Relaxed structures from a DFT study of Ru(cymene)(chd) adsorbed on Ru(10-15) precovered with 5.9 O per nm²

They can include metastable forms and reference structures, such as a clean host or a free molecule. Learned potentials proposed many of the starting structures, and made any amorphous part.

A slab (C16H22O10Ru101), relaxed in rev-vdW-DF2 with the first 50 atoms held:
149
Lattice="14.2115 0 0 -6.4626 11.9131 0 0 0 27.5" pbc="T T F"
Ru 7.378 0.919 6
Ru 6.086 3.301 6
Ru 4.793 5.684 6
Ru 3.501 8.067 6
Ru 2.208 10.449 6
Ru 0.273 0.148 6.134
Ru -1.02 2.53 6.134
Ru -2.312 4.913 6.134
Ru -3.605 7.296 6.134
Ru -4.897 9.678 6.134
Ru 4.793 1.058 6.803
Ru 3.501 3.441 6.803
Ru 2.208 5.824 6.803
Ru 0.916 8.206 6.803
Ru -0.377 10.589 6.803
Ru 11.899 0.287 6.937
Ru 10.607 2.67 6.937
Ru 9.314 5.053 6.937
Ru 8.022 7.435 6.937
Ru 6.729 9.818 6.937
Ru 2.208 1.198 7.607
Ru 0.916 3.581 7.607
Ru -0.377 5.963 7.607
Ru -1.669 8.346 7.607
Ru -2.962 10.729 7.607
Ru 9.314 0.427 7.741
Ru 8.022 2.81 7.741
Ru 6.729 5.192 7.741
Ru 5.437 7.575 7.741
Ru 4.144 9.957 7.741
Ru -0.377 1.338 8.41
Ru -1.669 3.72 8.41
Ru -2.962 6.103 8.41
Ru -4.254 8.485 8.41
Ru -5.547 10.868 8.41
Ru 6.729 0.567 8.544
Ru 5.437 2.949 8.544
Ru 4.144 5.332 8.544
Ru 2.852 7.714 8.544
Ru 1.559 10.097 8.544
Ru 11.25 1.477 9.214
Ru 9.957 3.86 9.214
Ru 8.665 6.242 9.214
Ru 7.372 8.625 9.214
Ru 6.08 11.008 9.214
Ru 4.144 0.706 9.348
Ru 2.852 3.089 9.348
Ru 1.559 5.471 9.348
Ru 0.267 7.854 9.348
Ru -1.026 10.237 9.348
Ru 8.664 1.622 10.03
Ru 7.382 4.002 10.021
Ru 6.081 6.375 10.021
Ru 4.787 8.758 10.005
Ru 3.496 11.15 10.025
Ru 1.568 0.83 10.139
Ru 0.282 3.236 10.129
Ru -1.007 5.621 10.145
Ru -2.309 7.997 10.125
Ru -3.619 10.384 10.118
Ru 6.059 1.748 10.791
Ru 4.777 4.13 10.776
Ru 3.486 6.509 10.783
Ru 2.188 8.909 10.779
Ru 0.915 11.29 10.752
Ru 13.169 0.967 10.937
Ru 11.86 3.353 10.925
Ru 10.578 5.732 10.936
Ru 9.283 8.114 10.933
Ru 8.01 10.506 10.951
Ru 3.476 1.911 11.595
Ru 2.188 4.28 11.618
Ru 0.9 6.649 11.611
Ru -0.388 9.013 11.624
Ru -1.653 11.468 11.585
Ru 10.612 1.111 11.817
Ru 8.003 5.903 11.817
Ru 6.701 8.255 11.795
Ru 5.426 10.642 11.792
Ru 9.336 3.526 11.858
Ru 0.91 2.011 12.309
Ru -2.983 9.199 12.348
Ru -0.334 4.406 12.355
Ru -1.657 6.849 12.367
Ru 4.179 8.446 12.543
Ru -4.281 11.568 12.478
Ru 8.017 1.316 12.584
Ru 6.789 3.679 12.577
Ru 5.471 6.037 12.575
Ru 2.921 10.763 12.573
Ru 12.594 2.218 13.099
Ru 10.034 6.98 13.134
Ru 8.722 9.312 13.145
Ru 7.38 11.787 13.149
Ru 11.341 4.606 13.178
Ru 4.119 3.791 13.33
Ru 2.844 6.13 13.348
Ru 1.535 8.592 13.292
Ru 0.279 10.942 13.283
Ru 5.434 1.34 13.395
O 9.657 0.605 13.536
O 8.393 3.004 13.59
O 7.079 5.389 13.58
O 5.77 7.757 13.56
O 4.514 10.147 13.584
Ru -2.157 10.805 13.989
O -1.213 3.865 14.103
O -2.546 6.394 14.109
O 4.375 2.395 14.594
O 3.086 4.767 14.643
O 1.832 7.317 14.573
H 1.945 2.241 14.744
H 8.771 6.586 14.744
C -4.478 11.326 14.799
C 0.876 0.363 15.045
C -4.722 9.899 15.112
H 6.068 9.982 15.144
C 7.095 10.35 15.092
H -3.525 11.742 15.234
C 8.164 9.386 15.255
C 0.837 11.586 15.304
H 1.919 11.744 15.338
C 7.329 11.744 15.304
C 1.222 1.774 15.435
C 0.292 10.278 15.425
C 6.398 0.821 15.462
H 6.927 1.783 15.486
H 0.334 2.414 15.507
H -3.89 9.314 15.512
H 6.863 7.756 15.632
H 0.958 9.431 15.639
H 13 0.47 15.707
C -1.145 10.182 15.747
C 8.85 6.974 15.796
H -1.48 9.142 15.906
H 9.884 7.257 16.038
C 7.844 8.101 16.003
H 4.506 1.31 16.401
H 1.726 1.769 16.42
H 8.591 6.095 16.404
C 5.382 0.678 16.6
C -1.492 11.131 16.901
H -2.562 11.071 17.16
H 5.857 1.111 17.5
C 7.714 8.427 17.504
H 6.969 9.217 17.677
H -0.946 10.772 17.795
H 8.678 8.769 17.913
H 7.4 7.534 18.064

A slab (C16H22O10Ru101), relaxed in rev-vdW-DF2 with the first 50 atoms held:
149
Lattice="14.2115 0 0 -6.4626 11.9131 0 0 0 27.5" pbc="T T F"
Ru 7.378 0.919 6
Ru 6.086 3.301 6
Ru 4.793 5.684 6
Ru 3.501 8.067 6
Ru 2.208 10.449 6
Ru 0.273 0.148 6.134
Ru -1.02 2.53 6.134
Ru -2.312 4.913 6.134
Ru -3.605 7.296 6.134
Ru -4.897 9.678 6.134
Ru 4.793 1.058 6.803
Ru 3.501 3.441 6.803
Ru 2.208 5.824 6.803
Ru 0.916 8.206 6.803
Ru -0.377 10.589 6.803
Ru 11.899 0.287 6.937
Ru 10.607 2.67 6.937
Ru 9.314 5.053 6.937
Ru 8.022 7.435 6.937
Ru 6.729 9.818 6.937
Ru 2.208 1.198 7.607
Ru 0.916 3.581 7.607
Ru -0.377 5.963 7.607
Ru -1.669 8.346 7.607
Ru -2.962 10.729 7.607
Ru 9.314 0.427 7.741
Ru 8.022 2.81 7.741
Ru 6.729 5.192 7.741
Ru 5.437 7.575 7.741
Ru 4.144 9.957 7.741
Ru -0.377 1.338 8.41
Ru -1.669 3.72 8.41
Ru -2.962 6.103 8.41
Ru -4.254 8.485 8.41
Ru -5.547 10.868 8.41
Ru 6.729 0.567 8.544
Ru 5.437 2.949 8.544
Ru 4.144 5.332 8.544
Ru 2.852 7.714 8.544
Ru 1.559 10.097 8.544
Ru 11.25 1.477 9.214
Ru 9.957 3.86 9.214
Ru 8.665 6.242 9.214
Ru 7.372 8.625 9.214
Ru 6.08 11.008 9.214
Ru 4.144 0.706 9.348
Ru 2.852 3.089 9.348
Ru 1.559 5.471 9.348
Ru 0.267 7.854 9.348
Ru -1.026 10.237 9.348
Ru 8.694 1.603 10.032
Ru 7.392 3.994 10.026
Ru 6.088 6.366 10.017
Ru 4.786 8.749 10.003
Ru 3.483 11.149 9.99
Ru 1.562 0.83 10.143
Ru 0.283 3.234 10.14
Ru -1.012 5.622 10.144
Ru -2.31 8.004 10.132
Ru -3.624 10.385 10.122
Ru 6.076 1.751 10.77
Ru 4.792 4.115 10.783
Ru 3.476 6.5 10.801
Ru 2.198 8.91 10.785
Ru 0.894 11.274 10.78
Ru 13.173 0.996 10.925
Ru 11.878 3.385 10.92
Ru 10.577 5.739 10.933
Ru 9.293 8.12 10.942
Ru 7.995 10.514 10.944
Ru 3.461 1.896 11.631
Ru 2.204 4.276 11.614
Ru 0.904 6.636 11.589
Ru -0.408 9.019 11.63
Ru -1.692 11.44 11.587
Ru 5.333 10.579 11.724
Ru 10.605 1.06 11.789
Ru 8.019 5.898 11.817
Ru 6.697 8.242 11.784
Ru 9.348 3.452 11.861
Ru 0.886 2.021 12.32
Ru 7.984 1.324 12.447
Ru -0.255 4.47 12.354
Ru -1.655 6.869 12.363
Ru -2.981 9.241 12.355
Ru -4.307 11.552 12.507
Ru 6.798 3.639 12.607
Ru 5.482 6.056 12.558
Ru 4.235 8.35 12.571
Ru 2.856 10.709 12.598
Ru 12.524 2.273 13.145
Ru 10.033 6.986 13.128
Ru 8.701 9.293 13.139
Ru 11.357 4.627 13.166
Ru 7.263 11.753 13.158
Ru 5.444 1.423 13.318
Ru 4.196 3.705 13.29
Ru 1.507 8.594 13.321
Ru 0.279 10.838 13.316
Ru 2.817 6.176 13.369
O 11.652 0.678 13.548
O 4.508 10.105 13.539
O 8.433 2.922 13.613
O 7.086 5.358 13.572
O 5.833 7.738 13.594
O -1.144 3.916 14.043
O -2.538 6.404 14.095
Ru -2.192 11.107 14.126
O 1.911 10.343 14.34
O 3.267 4.651 14.554
O 1.825 7.238 14.595
H 8.866 6.444 14.737
C -4.554 11.284 14.727
H 1.608 2.249 14.778
C 0.745 0.253 15.026
H 6.098 9.707 15.132
C -4.7 9.846 15.081
C 7.103 10.134 15.094
H 7.585 1.205 15.183
H -3.628 11.774 15.189
C 6.516 1.013 15.302
C 8.227 9.251 15.27
C 7.249 11.537 15.297
H -3.809 9.314 15.43
C 0.966 1.673 15.472
C 5.627 2.103 15.477
H 6.09 3.094 15.493
H 0.016 2.215 15.568
C -0.367 11.553 15.592
H 12.869 0.205 15.682
H 3.475 2.102 15.653
H 6.995 7.585 15.693
C 9.006 6.862 15.772
H 0.411 10.807 15.77
H 10.044 7.182 15.945
C 7.979 7.956 16.026
C -1.649 11.352 16.199
C 4.352 1.951 16.292
H 8.819 5.983 16.409
H 1.464 1.689 16.458
H -1.797 10.361 16.655
C 4.255 0.598 17.007
H 4.312 2.77 17.031
H 3.214 0.4 17.312
C 7.899 8.279 17.53
H 7.139 9.048 17.732
H 4.842 0.64 17.945
H 8.868 8.648 17.902
H 7.634 7.378 18.103

A slab (C16H22O10Ru101), relaxed in rev-vdW-DF2 with the first 50 atoms held:
149
Lattice="14.2115 0 0 -6.4626 11.9131 0 0 0 27.5" pbc="T T F"
Ru 7.378 0.919 6
Ru 6.086 3.301 6
Ru 4.793 5.684 6
Ru 3.501 8.067 6
Ru 2.208 10.449 6
Ru 0.273 0.148 6.134
Ru -1.02 2.53 6.134
Ru -2.312 4.913 6.134
Ru -3.605 7.296 6.134
Ru -4.897 9.678 6.134
Ru 4.793 1.058 6.803
Ru 3.501 3.441 6.803
Ru 2.208 5.824 6.803
Ru 0.916 8.206 6.803
Ru -0.377 10.589 6.803
Ru 11.899 0.287 6.937
Ru 10.607 2.67 6.937
Ru 9.314 5.053 6.937
Ru 8.022 7.435 6.937
Ru 6.729 9.818 6.937
Ru 2.208 1.198 7.607
Ru 0.916 3.581 7.607
Ru -0.377 5.963 7.607
Ru -1.669 8.346 7.607
Ru -2.962 10.729 7.607
Ru 9.314 0.427 7.741
Ru 8.022 2.81 7.741
Ru 6.729 5.192 7.741
Ru 5.437 7.575 7.741
Ru 4.144 9.957 7.741
Ru -0.377 1.338 8.41
Ru -1.669 3.72 8.41
Ru -2.962 6.103 8.41
Ru -4.254 8.485 8.41
Ru -5.547 10.868 8.41
Ru 6.729 0.567 8.544
Ru 5.437 2.949 8.544
Ru 4.144 5.332 8.544
Ru 2.852 7.714 8.544
Ru 1.559 10.097 8.544
Ru 11.25 1.477 9.214
Ru 9.957 3.86 9.214
Ru 8.665 6.242 9.214
Ru 7.372 8.625 9.214
Ru 6.08 11.008 9.214
Ru 4.144 0.706 9.348
Ru 2.852 3.089 9.348
Ru 1.559 5.471 9.348
Ru 0.267 7.854 9.348
Ru -1.026 10.237 9.348
Ru 8.676 1.612 10.022
Ru 7.386 3.995 10.024
Ru 6.087 6.373 10.019
Ru 4.79 8.764 10.012
Ru 3.495 11.15 10.011
Ru 1.55 0.841 10.133
Ru 0.276 3.229 10.14
Ru -1.015 5.614 10.148
Ru -2.313 8.001 10.126
Ru -3.619 10.376 10.116
Ru 6.062 1.749 10.78
Ru 4.793 4.123 10.778
Ru 3.476 6.504 10.801
Ru 2.199 8.907 10.786
Ru 0.91 11.275 10.776
Ru 11.881 3.379 10.928
Ru 10.572 5.742 10.933
Ru 9.279 8.11 10.947
Ru 13.16 0.956 10.981
Ru 8.014 10.502 10.96
Ru 3.445 1.898 11.618
Ru 2.202 4.282 11.609
Ru 0.899 6.63 11.592
Ru -0.4 9.023 11.626
Ru -1.682 11.432 11.575
Ru 10.522 1.062 11.794
Ru 9.332 3.469 11.848
Ru 8.013 5.896 11.825
Ru 6.707 8.241 11.798
Ru 5.382 10.633 11.76
Ru 0.868 2.015 12.331
Ru -0.26 4.45 12.348
Ru -1.65 6.862 12.365
Ru -2.981 9.236 12.368
Ru -4.232 11.569 12.366
Ru 7.952 1.331 12.452
Ru 5.475 6.054 12.547
Ru 6.783 3.63 12.617
Ru 4.233 8.38 12.577
Ru 2.875 10.689 12.591
Ru 10.04 6.988 13.136
Ru 12.462 2.198 13.162
Ru 11.335 4.632 13.156
Ru 8.721 9.329 13.177
Ru 7.46 11.755 13.201
Ru 5.396 1.408 13.316
Ru 4.164 3.713 13.294
Ru 1.518 8.592 13.322
Ru 0.312 10.869 13.32
Ru 2.813 6.183 13.359
O 4.538 10.158 13.541
O 8.425 2.92 13.61
O 7.073 5.355 13.574
O 5.815 7.724 13.587
O 11.106 1.045 13.673
O -1.172 3.858 14.008
O -2.52 6.393 14.095
Ru -1.986 10.822 14.06
O 1.905 10.344 14.354
O 3.215 4.667 14.549
O 1.857 7.255 14.61
H 8.9 6.415 14.725
H 2.314 0.042 14.965
C -5.084 11.385 15.017
H 5.901 9.357 15.064
C 6.83 9.92 15.121
C -4.967 9.95 15.209
C 0.182 0.201 15.311
H 7.271 1.573 15.331
H 3.049 1.868 15.314
C 8.042 9.181 15.306
C 6.735 11.326 15.26
C 6.23 1.239 15.359
C 5.183 2.206 15.413
H 0.907 2.256 15.354
H 5.753 11.772 15.43
H 5.522 3.246 15.504
H -4.006 9.55 15.545
C 9.049 6.864 15.747
H 6.979 7.389 15.684
C -0.496 11.747 15.652
C 0.226 1.584 15.899
H -0.769 2.049 15.899
H 10.053 7.296 15.872
H 0.361 11.101 15.861
C 7.922 7.848 16.025
C 3.848 1.885 16.071
C -1.802 11.383 16.127
H 8.986 5.981 16.401
H -1.852 10.392 16.61
H 3.582 2.714 16.748
C 3.877 0.561 16.838
H 0.574 1.53 16.947
H 2.854 0.228 17.07
C 7.813 8.126 17.537
H 4.373 0.723 17.815
H 6.985 8.816 17.754
H 8.743 8.576 17.92
H 7.634 7.191 18.088

A slab (C16H22O10Ru101), relaxed in rev-vdW-DF2 with the first 50 atoms held:
149
Lattice="14.2115 0 0 -6.4626 11.9131 0 0 0 27.5" pbc="T T F"
Ru 7.378 0.919 6
Ru 6.086 3.301 6
Ru 4.793 5.684 6
Ru 3.501 8.067 6
Ru 2.208 10.449 6
Ru 0.273 0.148 6.134
Ru -1.02 2.53 6.134
Ru -2.312 4.913 6.134
Ru -3.605 7.296 6.134
Ru -4.897 9.678 6.134
Ru 4.793 1.058 6.803
Ru 3.501 3.441 6.803
Ru 2.208 5.824 6.803
Ru 0.916 8.206 6.803
Ru -0.377 10.589 6.803
Ru 11.899 0.287 6.937
Ru 10.607 2.67 6.937
Ru 9.314 5.053 6.937
Ru 8.022 7.435 6.937
Ru 6.729 9.818 6.937
Ru 2.208 1.198 7.607
Ru 0.916 3.581 7.607
Ru -0.377 5.963 7.607
Ru -1.669 8.346 7.607
Ru -2.962 10.729 7.607
Ru 9.314 0.427 7.741
Ru 8.022 2.81 7.741
Ru 6.729 5.192 7.741
Ru 5.437 7.575 7.741
Ru 4.144 9.957 7.741
Ru -0.377 1.338 8.41
Ru -1.669 3.72 8.41
Ru -2.962 6.103 8.41
Ru -4.254 8.485 8.41
Ru -5.547 10.868 8.41
Ru 6.729 0.567 8.544
Ru 5.437 2.949 8.544
Ru 4.144 5.332 8.544
Ru 2.852 7.714 8.544
Ru 1.559 10.097 8.544
Ru 11.25 1.477 9.214
Ru 9.957 3.86 9.214
Ru 8.665 6.242 9.214
Ru 7.372 8.625 9.214
Ru 6.08 11.008 9.214
Ru 4.144 0.706 9.348
Ru 2.852 3.089 9.348
Ru 1.559 5.471 9.348
Ru 0.267 7.854 9.348
Ru -1.026 10.237 9.348
Ru 8.696 1.615 10.043
Ru 7.396 3.996 10.025
Ru 6.085 6.368 10.022
Ru 4.793 8.746 10.007
Ru 3.484 11.15 10.009
Ru 0.282 3.233 10.138
Ru -1.008 5.622 10.144
Ru -2.312 8.001 10.119
Ru -3.632 10.386 10.124
Ru 1.566 0.827 10.155
Ru 0.904 11.284 10.741
Ru 6.064 1.742 10.786
Ru 4.785 4.124 10.778
Ru 3.493 6.505 10.777
Ru 2.18 8.912 10.769
Ru 13.182 1.009 10.921
Ru 11.88 3.384 10.926
Ru 10.57 5.736 10.935
Ru 9.275 8.117 10.931
Ru 8.004 10.519 10.952
Ru 3.475 1.909 11.606
Ru 2.197 4.271 11.619
Ru 0.903 6.659 11.597
Ru -0.398 9.023 11.629
Ru -1.661 11.46 11.589
Ru 5.365 10.588 11.749
Ru 10.625 1.077 11.785
Ru 8.006 5.891 11.826
Ru 6.696 8.247 11.795
Ru 9.35 3.474 11.862
Ru 0.906 2.024 12.321
Ru -2.992 9.201 12.347
Ru -0.255 4.475 12.352
Ru -1.667 6.861 12.36
Ru 7.961 1.308 12.49
Ru 2.858 10.685 12.478
Ru -4.313 11.575 12.539
Ru 6.8 3.67 12.591
Ru 5.474 6.038 12.575
Ru 4.182 8.404 12.559
Ru 10.031 6.984 13.126
Ru 8.709 9.303 13.144
Ru 7.261 11.752 13.143
Ru 12.54 2.268 13.156
Ru 11.356 4.631 13.173
Ru 4.133 3.795 13.339
Ru 1.515 8.538 13.292
Ru 0.329 10.988 13.254
Ru 5.443 1.345 13.401
Ru 2.831 6.123 13.354
O 11.681 0.66 13.556
O 8.425 2.906 13.598
O 7.088 5.377 13.586
O 5.782 7.759 13.573
O 4.386 10.132 13.596
O -1.142 3.92 14.041
Ru -2.128 10.77 13.98
O -2.55 6.409 14.112
O 4.458 2.434 14.629
O 1.811 7.272 14.596
O 3.117 4.771 14.658
H 8.781 6.566 14.759
C -4.315 11.223 14.861
H 2.358 2.074 14.985
C 1.092 0.304 15.052
C -4.652 9.8 15.111
C 7.189 10.363 15.091
H 6.144 10.057 15.195
H 0.629 2.408 15.333
C 8.209 9.355 15.267
C 0.941 11.61 15.263
H 2.018 11.79 15.318
C 7.509 11.754 15.257
C 6.465 0.809 15.445
C 0.431 10.277 15.351
H -3.376 11.581 15.374
C 1.455 1.696 15.481
H 6.959 1.789 15.471
H -3.849 9.158 15.483
H 6.853 7.765 15.616
H 1.125 9.455 15.579
H 13.229 0.527 15.675
C -1.005 10.141 15.685
C 8.814 6.928 15.82
H -1.313 9.09 15.822
C 7.836 8.081 16.007
H 9.845 7.173 16.115
H 4.546 1.197 16.38
H 8.498 6.045 16.396
C 5.457 0.615 16.583
H 1.678 1.677 16.566
C -1.33 11.047 16.88
H -2.379 10.932 17.2
H 5.901 1.077 17.484
C 7.684 8.414 17.505
H 6.952 9.219 17.661
H -0.714 10.7 17.732
H 8.647 8.738 17.933
H 7.343 7.528 18.061

A slab (C16H22O10Ru101, net moment 0.6 μB), relaxed in rev-vdW-DF2 with the first 50 atoms held:
149
Lattice="14.2115 0 0 -6.4626 11.9131 0 0 0 27.5" pbc="T T F"
Ru 7.378 0.919 6
Ru 6.086 3.301 6
Ru 4.793 5.684 6
Ru 3.501 8.067 6
Ru 2.208 10.449 6
Ru 0.273 0.148 6.134
Ru -1.02 2.53 6.134
Ru -2.312 4.913 6.134
Ru -3.605 7.296 6.134
Ru -4.897 9.678 6.134
Ru 4.793 1.058 6.803
Ru 3.501 3.441 6.803
Ru 2.208 5.824 6.803
Ru 0.916 8.206 6.803
Ru -0.377 10.589 6.803
Ru 11.899 0.287 6.937
Ru 10.607 2.67 6.937
Ru 9.314 5.053 6.937
Ru 8.022 7.435 6.937
Ru 6.729 9.818 6.937
Ru 2.208 1.198 7.607
Ru 0.916 3.581 7.607
Ru -0.377 5.963 7.607
Ru -1.669 8.346 7.607
Ru -2.962 10.729 7.607
Ru 9.314 0.427 7.741
Ru 8.022 2.81 7.741
Ru 6.729 5.192 7.741
Ru 5.437 7.575 7.741
Ru 4.144 9.957 7.741
Ru -0.377 1.338 8.41
Ru -1.669 3.72 8.41
Ru -2.962 6.103 8.41
Ru -4.254 8.485 8.41
Ru -5.547 10.868 8.41
Ru 6.729 0.567 8.544
Ru 5.437 2.949 8.544
Ru 4.144 5.332 8.544
Ru 2.852 7.714 8.544
Ru 1.559 10.097 8.544
Ru 11.25 1.477 9.214
Ru 9.957 3.86 9.214
Ru 8.665 6.242 9.214
Ru 7.372 8.625 9.214
Ru 6.08 11.008 9.214
Ru 4.144 0.706 9.348
Ru 2.852 3.089 9.348
Ru 1.559 5.471 9.348
Ru 0.267 7.854 9.348
Ru -1.026 10.237 9.348
Ru 8.673 1.627 10.019
Ru 7.354 3.993 9.979
Ru 6.097 6.39 10.011
Ru 4.794 8.764 9.997
Ru 3.504 11.147 10
Ru 1.563 0.852 10.136
Ru 0.288 3.234 10.134
Ru -1.012 5.618 10.136
Ru -2.306 7.992 10.136
Ru -3.593 10.388 10.128
Ru 6.079 1.739 10.794
Ru 4.783 4.136 10.799
Ru 3.507 6.537 10.79
Ru 2.205 8.902 10.793
Ru 0.898 11.291 10.794
Ru 13.161 0.983 10.925
Ru 11.87 3.369 10.93
Ru 10.604 5.754 10.931
Ru 9.272 8.105 10.933
Ru 7.99 10.492 10.921
Ru 3.447 1.855 11.599
Ru 2.173 4.261 11.647
Ru 0.883 6.644 11.64
Ru -0.44 9.037 11.596
Ru 10.577 1.11 11.749
Ru 6.7 8.26 11.734
Ru -1.7 11.416 11.682
Ru 9.347 3.479 11.78
Ru 8.005 5.932 11.789
Ru 5.393 10.629 11.757
Ru -4.235 11.584 12.345
Ru 0.959 2.054 12.358
Ru -0.337 4.438 12.363
Ru -1.604 6.848 12.368
Ru -2.95 9.194 12.358
Ru 2.852 10.839 12.434
Ru 7.964 1.19 12.49
Ru 6.699 3.604 12.491
Ru 5.398 5.975 12.524
Ru 4.073 8.473 12.545
Ru 12.53 2.189 13.143
Ru 8.665 9.306 13.143
Ru 7.332 11.693 13.123
O 8.299 4.488 13.194
Ru 11.31 4.569 13.154
Ru 9.991 6.99 13.158
Ru 5.491 1.401 13.289
Ru 4.137 3.889 13.293
Ru 1.625 8.482 13.289
Ru 0.273 10.985 13.288
Ru 3.004 6.263 13.351
O -0.024 1.514 14.031
O -2.564 6.323 14.044
O -5.221 11.061 14.021
O -1.261 3.91 14.075
O -3.879 8.724 14.1
O 4.602 5.525 14.364
O 3.258 8.006 14.361
O 4.624 2.447 14.542
O 0.684 9.684 14.529
H -3.071 11.054 15.188
H 1.969 1.167 15.378
H 1.95 3.583 15.503
H 7.622 10.666 15.993
C -3.071 11.622 16.121
C 2.571 0.862 16.236
H -0.027 2.155 16.384
H -1.949 9.189 16.386
C 2.161 3.918 16.532
H 3.241 4.107 16.615
H 9.227 8.818 16.578
H 1.628 4.869 16.684
H -0.492 10.134 16.715
C 7.848 10.489 17.049
C -1.495 9.891 17.101
C -2.321 11.137 17.229
C 8.778 9.451 17.346
C 2.513 1.611 17.444
C 0.177 2.598 17.37
H -0.389 3.539 17.434
C 1.677 2.871 17.549
Ru -4.486 11.321 17.822
H 6.321 11.818 17.758
H 5.933 10.107 17.92
C 6.751 10.843 18.031
H -0.194 1.912 18.146
H -1.375 9.388 18.071
C -2.407 11.858 18.454
C 3.24 1.106 18.559
H 1.836 3.276 18.564
C -4.967 9.421 18.699
H -4.162 8.745 18.997
H -1.875 11.491 19.334
H 3.166 1.621 19.519
C 7.275 10.861 19.484
C -5.48 10.441 19.557
H 7.17 11.866 19.921
H 6.672 10.187 20.122
H -5.007 10.546 20.538

A slab (C16H22O10Ru101, net moment 0.6 μB), relaxed in rev-vdW-DF2 with the first 50 atoms held:
149
Lattice="14.2115 0 0 -6.4626 11.9131 0 0 0 27.5" pbc="T T F"
Ru 7.378 0.919 6
Ru 6.086 3.302 6
Ru 4.793 5.684 6
Ru 3.501 8.067 6
Ru 2.208 10.449 6
Ru 0.273 0.148 6.134
Ru -1.02 2.53 6.134
Ru -2.312 4.913 6.134
Ru -3.605 7.296 6.134
Ru -4.897 9.678 6.134
Ru 4.793 1.058 6.804
Ru 3.501 3.441 6.804
Ru 2.208 5.824 6.804
Ru 0.916 8.206 6.804
Ru -0.377 10.589 6.804
Ru 11.899 0.288 6.937
Ru 10.607 2.67 6.937
Ru 9.314 5.053 6.937
Ru 8.022 7.435 6.937
Ru 6.729 9.818 6.937
Ru 2.208 1.198 7.607
Ru 0.916 3.581 7.607
Ru -0.377 5.963 7.607
Ru -1.669 8.346 7.607
Ru -2.962 10.728 7.607
Ru 9.314 0.427 7.741
Ru 8.022 2.81 7.741
Ru 6.729 5.192 7.741
Ru 5.437 7.575 7.741
Ru 4.144 9.958 7.741
Ru -0.377 1.338 8.41
Ru -1.669 3.72 8.41
Ru -2.962 6.103 8.41
Ru -4.254 8.485 8.41
Ru -5.547 10.868 8.41
Ru 6.729 0.567 8.544
Ru 5.437 2.949 8.544
Ru 4.144 5.332 8.544
Ru 2.852 7.714 8.544
Ru 1.559 10.097 8.544
Ru 11.25 1.477 9.214
Ru 9.957 3.86 9.214
Ru 8.665 6.242 9.214
Ru 7.372 8.625 9.214
Ru 6.08 11.008 9.214
Ru 4.144 0.706 9.348
Ru 2.852 3.089 9.348
Ru 1.559 5.471 9.348
Ru 0.267 7.854 9.348
Ru -1.026 10.237 9.348
Ru 8.673 1.628 10.019
Ru 7.354 3.993 9.979
Ru 6.097 6.39 10.011
Ru 4.794 8.764 9.996
Ru 3.504 11.147 10
Ru 1.563 0.851 10.136
Ru 0.288 3.234 10.134
Ru -1.012 5.618 10.136
Ru -2.305 7.992 10.136
Ru -3.593 10.388 10.129
Ru 6.079 1.739 10.794
Ru 4.783 4.136 10.798
Ru 3.507 6.537 10.79
Ru 2.205 8.902 10.793
Ru 0.899 11.291 10.794
Ru 13.161 0.983 10.925
Ru 11.87 3.369 10.93
Ru 10.605 5.754 10.93
Ru 9.273 8.104 10.933
Ru 7.99 10.492 10.921
Ru 3.447 1.855 11.599
Ru 2.173 4.261 11.647
Ru 0.883 6.644 11.64
Ru -0.44 9.037 11.595
Ru 10.577 1.11 11.749
Ru 6.7 8.26 11.734
Ru -1.7 11.416 11.683
Ru 9.347 3.479 11.78
Ru 8.005 5.932 11.789
Ru 5.393 10.629 11.757
Ru -4.235 11.584 12.346
Ru 0.959 2.053 12.358
Ru -0.337 4.437 12.362
Ru -1.604 6.848 12.368
Ru -2.95 9.194 12.358
Ru 2.852 10.839 12.434
Ru 7.964 1.19 12.49
Ru 6.699 3.604 12.491
Ru 5.398 5.976 12.524
Ru 4.073 8.473 12.545
Ru 12.53 2.189 13.143
Ru 8.665 9.306 13.143
Ru 7.332 11.693 13.124
O 8.299 4.488 13.193
Ru 11.31 4.569 13.154
Ru 9.991 6.99 13.158
Ru 5.491 1.401 13.289
Ru 4.138 3.89 13.293
Ru 1.624 8.483 13.289
Ru 0.273 10.985 13.288
Ru 3.004 6.264 13.351
O -0.025 1.514 14.03
O -2.564 6.323 14.043
O -5.221 11.06 14.023
O -1.261 3.91 14.075
O -3.878 8.724 14.099
O 4.603 5.526 14.364
O 3.258 8.007 14.361
O 4.626 2.449 14.542
O 0.683 9.684 14.529
H -3.061 11.089 15.196
H 1.968 1.197 15.363
H 1.922 3.601 15.472
H 7.531 10.85 16.023
C -3.074 11.66 16.126
C 2.563 0.898 16.227
H -0.052 2.17 16.372
H 9.137 8.95 16.425
H -1.933 9.236 16.416
C 2.131 3.947 16.498
H 3.21 4.14 16.581
H 1.593 4.898 16.639
H -0.488 10.2 16.743
C -1.49 9.949 17.127
C 7.793 10.6 17.055
C 8.721 9.536 17.249
C -2.33 11.186 17.244
C 2.49 1.651 17.433
C 0.151 2.628 17.351
H -0.42 3.568 17.404
C 1.649 2.909 17.525
Ru -4.502 11.358 17.81
H 6.289 11.874 17.903
H 5.917 10.154 17.977
H -0.216 1.951 18.136
H -1.368 9.454 18.101
C 6.735 10.889 18.1
H 1.807 3.326 18.536
C -2.433 11.911 18.465
C 3.208 1.156 18.557
C -4.976 9.412 18.58
H -4.17 8.71 18.803
H -1.908 11.552 19.352
H 3.122 1.676 19.513
C -5.445 10.379 19.521
C 7.316 10.822 19.529
H 7.245 11.805 20.021
H 6.727 10.126 20.156
H -4.935 10.414 20.489
